Relaxed surfaces of PbITeSbSe (R-3m)

Miller indices refer to the conventional cell with roughly a = 4.3 Å, c = 63.2 Å. A slab's termination, or an adsorbate's site, needn't be the most stable one. Unless it was free, the lattice is the bulk crystal's, which may come from another functional.

A (0001) slab (2 I, 2 Pb, 2 Sb, 2 Se and 2 Te atoms), relaxed in r2SCAN+rVV10 with the first 4 atoms held:
10
Lattice="4.2912 0 0 -2.1456 3.7163 0 0 0 32.2479" pbc="T T F"
Te 0 0 14.579
Sb 0 2.478 16.256
Se 2.146 1.239 18.018
Pb 0 0 19.808
I 0 0 7.205
Pb 0 2.478 9.234
I 2.146 1.239 11.267
Se 0 2.478 21.59
Sb 2.146 1.239 23.37
Te 0 0 25.043

A (10-17) slab (16 I, 16 Pb, 16 Sb, 16 Se and 16 Te atoms), relaxed in r2SCAN+rVV10:
80
Lattice="8.5824 0 0 -2.1456 22.8457 0 0 0 28.1727" pbc="T T F"
Pb 2.147 6.618 7.49
Se 0.18 8.579 7.834
Se 4.111 8.582 7.835
I 2.151 16.204 8.075
I 6.441 16.227 8.146
Sb 2.145 10.404 8.415
Sb 6.435 10.938 8.545
Pb 0.013 18.385 8.588
Pb 4.288 18.386 8.589
Te -0.014 12.805 8.764
Te 4.308 12.809 8.766
I 2.15 20.892 9.064
I 6.442 20.864 9.074
Te 2.145 1.502 9.335
Te 6.44 1.492 9.369
Sb 0.002 3.333 9.806
Sb 4.293 3.329 9.807
Se 2.147 5.805 10.211
Se 6.435 5.745 10.305
Pb -0.04 7.764 10.645
Pb 4.331 7.764 10.647
Se 6.437 10.11 11.046
Se 2.145 10.116 11.083
Sb 0.06 12.332 11.622
Sb 4.232 12.332 11.621
I 0.009 17.791 11.597
I 4.278 17.796 11.601
Te 2.146 14.308 12.059
Pb 2.142 20.21 12.15
Te 6.436 14.294 12.165
Pb 6.438 20.184 12.162
Te -0.007 3.08 12.681
Te 4.299 3.078 12.681
Sb 6.436 5.123 12.969
I -0.008 22.421 12.956
I 4.298 22.4 12.968
Sb 2.145 5.117 13.192
Se 0.032 7.209 13.688
Se 4.258 7.209 13.689
Pb 2.146 9.219 14.078
Pb 6.436 9.395 14.095
Se -0.032 11.405 14.485
Se 4.324 11.405 14.484
Sb 6.437 13.497 14.98
Sb 2.146 13.491 15.204
I 6.444 19.039 15.217
I 2.139 19.06 15.204
Te 0.007 15.534 15.492
Te 4.283 15.536 15.492
Te 2.146 4.321 16.008
Pb 4.295 21.25 16.023
Pb -0.001 21.276 16.011
Te 6.437 4.306 16.114
I -0.009 0.824 16.576
I 4.304 0.818 16.571
Sb -0.06 6.282 16.551
Sb 4.35 6.283 16.551
Se 2.145 8.504 17.127
Se 6.437 8.499 17.09
Pb 4.252 10.85 17.526
Pb 0.04 10.85 17.527
Se 2.147 12.869 17.868
Se 6.436 12.809 17.962
Sb -0.002 15.281 18.367
Sb 4.289 15.285 18.365
Te 2.142 17.123 18.804
Te 6.437 17.112 18.838
I -0.005 20.596 19.099
I 4.286 20.568 19.108
Te 0.014 5.809 19.409
Te 4.274 5.805 19.407
Pb -0.013 0.229 19.585
Pb 4.295 0.228 19.583
Sb 2.147 7.676 19.628
Sb 6.437 8.21 19.758
I 2.141 2.387 20.027
I 6.432 2.41 20.097
Se -0.18 10.035 20.339
Se 4.471 10.032 20.337
Pb 6.435 11.996 20.683

A (1 0 -1 10) slab (8 I, 8 Pb, 8 Sb, 8 Se and 8 Te atoms), relaxed in r2SCAN+rVV10 with the first 20 atoms held:
40
Lattice="4.2912 0 0 0 24.4987 0 0 0 25.1623" pbc="T T F"
Te 2.146 0.221 10.416
Sb 0 2.295 10.637
Se 2.146 4.441 10.815
I 0 16.484 10.936
Pb 0 6.612 10.978
Pb 2.146 18.861 10.978
I 0 21.239 11.02
Se 2.146 8.783 11.141
Sb 0 10.929 11.319
Te 2.146 13.003 11.54
Te 0 2.1 13.622
Sb 2.146 4.174 13.843
Se 0 6.32 14.021
I 2.146 18.363 14.142
Pb 2.146 8.491 14.184
Pb 0 20.741 14.184
I 2.146 23.118 14.226
Se 0 10.662 14.348
Sb 2.146 12.808 14.526
Te 0 14.882 14.746
Te 0 22.802 7.31
Sb 2.146 0.183 7.536
I 2.146 14.383 7.545
Se 0 2.629 7.796
Pb 0 16.597 7.822
I 2.146 19.094 7.796
Pb 2.146 4.554 7.906
Se 0 6.95 8.206
Sb 2.146 8.96 8.462
Te 0 11.095 8.464
Te 2.146 4.008 16.698
Sb 0 6.143 16.7
Se 2.146 8.154 16.956
Pb 0 10.549 17.256
Pb 2.146 23.005 17.34
Se 2.146 12.474 17.366
I 0 20.508 17.366
I 0 0.72 17.617
Sb 0 14.92 17.626
Te 2.146 16.8 17.853

A (10-11) slab (12 I, 12 Pb, 12 Sb, 12 Se and 12 Te atoms), relaxed in r2SCAN+rVV10:
60
Lattice="8.5824 0 0 -2.1456 21.1724 0 0 0 25.5497" pbc="T T F"
Te 2.143 5.208 7.487
Te 6.451 5.163 7.527
Pb 2.168 10.524 7.554
I 4.29 19.002 7.593
I -0.006 18.874 7.715
Se 0.161 12.172 8.517
Sb -0.003 6.685 8.639
Sb 4.303 6.71 8.623
Se 4.178 12.252 8.579
Pb 2.131 20.852 8.801
Pb 6.444 20.86 8.811
Sb 2.239 13.947 9.579
Sb 6.427 14.386 9.807
Se 2.173 8.884 9.864
Se 6.435 8.805 9.998
I 2.144 1.887 10.074
I 6.43 1.854 10.053
Te 4.279 16.018 10.628
Te 0.006 16.064 10.77
Pb -0.012 10.628 10.866
Pb 4.33 10.586 10.912
Te -0.017 5.337 11.208
Te 4.294 5.369 11.164
I 2.153 19.338 11.491
I 6.426 19.349 11.496
Se 2.148 12.776 11.908
Se 6.454 12.791 11.863
Sb 6.439 7.168 12.261
Sb 2.118 7.037 12.362
Pb 2.146 0.217 12.775
Pb 6.437 0.217 12.775
Sb 0.027 14.57 13.188
Sb 4.289 14.439 13.288
Se -0.002 8.832 13.642
Se 4.274 8.817 13.687
I -0.007 2.269 14.059
I 4.302 2.258 14.053
Te 2.162 16.27 14.342
Te 6.434 16.238 14.386
Pb 6.398 11.022 14.638
Pb 2.157 10.979 14.683
Te 2.14 5.543 14.78
Te 6.449 5.59 14.922
I 0.001 19.72 15.475
I 4.298 19.753 15.497
Se 4.293 12.802 15.551
Sb 4.301 7.221 15.743
Se -0.028 12.724 15.686
Sb -0.093 7.661 15.971
Pb 4.284 0.748 16.739
Pb 0.014 0.755 16.748
Sb 2.148 14.922 16.91
Sb 6.425 14.897 16.927
Se 1.985 9.435 17.033
Se 6.55 9.355 16.971
I 2.152 2.733 17.835
I 6.438 2.605 17.957
Pb -0.022 11.083 17.996
Te 4.277 16.444 18.023
Te 0.003 16.399 18.063
